Relaxed structures from a DFT study of interstitial H in amorphous In-Ga-Zn oxide (In:Ga:Zn = 3:2:1)

They can include metastable forms and reference structures, such as a clean host or a free molecule. Learned potentials proposed many of the starting structures, and made any amorphous part.

A periodic cell (Ga24HIn36O102Zn12, charge -1), relaxed in HSE06:
175
Lattice="12.9798 0 0 0 12.9798 0 0 0 12.9798" pbc="T T T"
O 2.342 3.249 0.004
O 1.834 6.741 0.071
O 3.561 11.193 0.17
O 4.435 4.997 0.295
In 8.293 7.539 0.39
In 8.056 3.378 0.529
Ga 10.11 1.166 0.649
O 0.441 9.225 0.595
In 4.559 2.936 0.733
In 10.945 5.016 0.747
O 4.317 8.565 0.85
O 8.274 1.256 0.984
O 8.924 5.447 1.097
Zn 4.066 12.975 1.065
Ga 0.994 3.713 1.186
O 12.037 6.787 1.212
O 11.218 12.832 1.25
O 10.291 2.913 1.297
In 9.895 10.843 1.295
Ga 5.699 5.792 1.513
In 0.296 0.419 1.554
Zn 2.865 7.455 1.568
Ga 4.557 10.173 1.669
O 9.378 8.684 1.778
O 0.821 11.424 1.871
O 6.716 4.144 2.042
O 2.458 0.462 2.123
O 0.179 2.361 2.129
O 5.343 11.842 2.096
O 5.418 1.49 2.153
In 7.074 0.174 2.299
O 1.559 4.911 2.51
O 4.241 6.328 2.623
In 0.042 9.485 2.649
O 8.378 11.559 2.551
O 3.919 3.445 2.721
O 6.885 6.791 2.679
O 11.513 4.781 2.931
O 11.161 10.475 2.874
In 0.055 6.289 3.038
O 1.534 7.878 2.963
O 3.184 10.375 2.98
In 11.388 2.748 3.188
In 8.175 5.218 3.225
O 5.773 9.546 3.186
Ga 3.214 4.983 3.371
Ga 10.05 8.155 3.448
Ga 1.83 11.841 3.467
In 3.423 1.619 3.552
Zn 6.17 2.828 3.566
O 10.48 0.917 3.812
O 11.882 7.995 3.827
O 0.231 0.085 3.927
In 5.578 7.638 4.007
In 7.586 10.266 3.951
O 7.502 1.261 4.179
O 9.512 6.483 4.168
In 4.653 11.308 4.217
In 11.389 12.017 4.177
O 9.333 3.577 4.439
O 0.897 10.44 4.364
O 3.103 12.73 4.602
In 2.423 9.015 4.66
O 9.094 9.155 4.693
Ga 9.158 1.707 4.785
O 6.681 4.362 4.841
Zn 10.927 5.249 4.808
O 4.93 1.9 5.012
O 2.009 2.357 5.038
O 3.818 7.526 4.958
O 6.496 11.752 4.956
O 3.221 4.828 5.222
O 12.936 5.663 5.173
Ga 0.513 1.315 5.262
O 12.268 2.705 5.266
Zn 12.591 7.602 5.713
O 6.499 8.4 5.746
O 3.851 10.238 5.796
In 6.382 0.54 6.022
In 1.254 4.193 5.989
Zn 8.419 7.921 6.086
O 11.201 11.458 6.13
In 5.069 3.683 6.211
O 1.389 8.066 6.239
In 8.292 4.231 6.29
Zn 3.061 1.095 6.375
O 9.658 1.65 6.573
O 10.498 4.772 6.717
In 3.491 6.535 6.689
O 10.952 7.806 6.76
O 1.032 0.515 6.869
O 6.819 2.385 6.869
O 8.063 6.206 6.891
In 11.371 2.911 7.247
O 4.514 12.962 7.242
Ga 4.181 11.145 7.327
Ga 5.76 8.638 7.403
O 3.693 2.72 7.468
O 5.229 5.391 7.456
In 10.666 9.803 7.548
O 7.826 12.562 7.453
O 8.589 9.461 7.609
O 2.056 5.433 7.67
Zn 1.482 9.284 7.661
In 12.448 12.198 7.657
O 0.514 3.214 7.789
Ga 10.678 6.297 7.798
O 4.053 8.13 7.916
O 5.804 10.431 7.928
Ga 9.515 0.331 7.958
O 12.75 10.171 8.162
Ga 7.579 10.926 8.217
O 11.729 1.115 8.279
Ga 6.841 5.9 8.333
O 2.691 10.701 8.298
O 7.953 4.057 8.406
Ga 7.268 2.337 8.659
O 6.664 7.754 8.748
O 10.313 11.783 8.673
Ga 0.635 1.608 8.809
Zn 4.249 1.13 8.929
In 2.754 3.886 8.953
Zn 0.876 6.359 9.009
O 11.983 6.168 9.094
O 8.863 1.516 9.238
O 9.5 6.535 9.207
O 1.488 8.158 9.345
O 10.822 3.53 9.362
O 0.646 12.712 9.453
O 2.446 1.835 9.565
H 10.484 2.651 9.599
O 10.63 9.035 9.632
O 5.882 1.753 9.655
In 8.425 8.362 9.678
Ga 2.121 11.664 9.739
In 3.458 8.386 9.898
O 7.957 10.472 10.029
In 9.041 4.687 10.219
O 7.112 5.605 10.199
In 12.781 9.496 10.227
O 3.635 12.475 10.337
O 1.303 4.912 10.353
O 3.942 4.234 10.586
Ga 10.833 7.083 10.632
Zn 10.078 10.856 10.574
O 0.107 2.103 10.663
In 12.388 4.127 10.832
O 1.668 10.349 10.947
O 4.695 9.588 10.997
Ga 8.633 1.306 11.145
In 12.23 0.176 11.162
O 4.256 6.975 11.226
O 11.898 11.132 11.241
O 12.406 7.775 11.336
In 5.664 5.022 11.453
O 10.749 5.354 11.494
O 9.239 7.73 11.532
Ga 4.495 11.34 11.515
Zn 6.136 1.198 11.55
In 2.264 1.605 11.638
O 8.843 3.186 11.589
O 10.402 0.948 11.781
Ga 7.43 10.753 11.846
In 2.723 5.301 11.927
O 6.128 12.037 11.933
Ga 5.308 8.187 12.291
O 6.233 3.149 12.416
O 9.158 11.059 12.39
O 0.974 0.101 12.487
O 4.173 1.216 12.492
O 6.912 9.153 12.604
O 12.733 4.254 12.943
O 6.416 6.616 12.936
In 1.465 10.91 12.929
Ga 0.175 7.52 12.967
